Relaxed surfaces of BaHf6N9 (P-31m)

Miller indices refer to the conventional cell with roughly a = 5.6 Å, c = 9.1 Å. A slab's termination, or an adsorbate's site, needn't be the most stable one. Unless it was free, the lattice is the bulk crystal's, which may come from another functional.

A (0001) slab (4 Ba, 24 Hf and 36 N atoms), relaxed in r2SCAN:
64
Lattice="5.6171 0 0 0 9.7292 0 0 0 34.2127" pbc="T T F"
Ba 0.039 0 8.282
N 4.716 1.535 10.129
N 4.716 8.194 10.129
N 1.815 0 10.155
N 1.87 3.202 10.179
N 4.686 4.865 10.151
N 1.87 6.527 10.179
Hf 3.758 3.247 10.981
Hf 0.958 4.865 10.989
Hf 3.758 6.482 10.981
Hf 3.704 0 11.134
Hf 0.943 1.651 11.154
Hf 0.943 8.078 11.154
N 2.83 4.865 12.447
N 5.593 0 12.549
N 2.804 1.602 12.515
N 5.616 3.227 12.49
N 5.616 6.502 12.49
N 2.804 8.127 12.515
Hf 4.668 1.636 13.949
Hf 1.864 3.232 13.915
Hf 4.695 4.865 13.874
Hf 1.864 6.497 13.915
Hf 4.668 8.093 13.949
Hf 1.884 0 13.982
N 3.723 3.289 14.833
N 0.964 4.865 14.817
N 3.723 6.44 14.833
N 3.781 0 14.887
N 0.919 1.607 14.868
N 0.919 8.122 14.868
Ba 5.596 0 17.14
Ba 2.83 4.865 17.073
N 1.89 3.258 19.345
N 4.645 4.865 19.326
N 1.89 6.471 19.345
N 1.844 0 19.396
N 4.703 1.576 19.38
N 4.703 8.153 19.38
Hf 0.925 4.865 20.231
Hf 3.731 0 20.339
Hf 0.945 1.633 20.297
Hf 3.758 3.229 20.263
Hf 3.758 6.501 20.263
Hf 0.945 8.096 20.297
N 2.81 1.638 21.723
N 0.004 3.263 21.698
N 2.833 4.865 21.664
N 0.004 6.467 21.698
N 2.81 8.092 21.723
N 5.596 0 21.766
Hf 1.865 3.213 23.058
Hf 4.722 4.865 23.079
Hf 1.865 6.516 23.058
Hf 1.851 0 23.224
Hf 4.667 1.617 23.232
Hf 4.667 8.112 23.232
N 0.938 1.662 24.034
N 0.938 8.067 24.034
N 3.739 0 24.061
N 3.709 3.329 24.084
N 0.994 4.865 24.057
N 3.709 6.4 24.084
Ba 2.77 4.865 25.93

A (0001) slab (2 Ba, 12 Hf and 18 N atoms), relaxed in r2SCAN with the first 13 atoms held:
32
Lattice="5.6171 0 0 -2.8086 4.8646 0 0 0 31.9593" pbc="T T F"
N 0 0 12.503
N 2.809 1.622 12.503
N 0 3.243 12.503
Hf 1.887 0 13.932
Hf -0.944 1.634 13.932
Hf 1.865 3.23 13.932
N 3.779 0 14.853
N 0.919 1.592 14.853
N -1.89 3.273 14.853
Ba 0 0 17.106
N 1.838 0 19.36
N -0.919 1.592 19.36
N 1.89 3.273 19.36
Ba 0 0 8.304
N 1.809 0 10.118
N -0.905 1.567 10.118
N 1.904 3.298 10.118
Hf 3.721 0 11.135
Hf 0.948 1.642 11.135
Hf -1.86 3.222 11.135
Hf 3.726 0 20.3
Hf 0.946 1.638 20.3
Hf -1.863 3.227 20.3
N 0 0 21.685
N 2.809 1.622 21.671
N 0 3.243 21.671
Hf 1.87 0 23.175
Hf -0.935 1.619 23.175
Hf 1.874 3.245 23.175
N 3.743 0 23.979
N 0.937 1.623 23.979
N -1.872 3.242 23.979
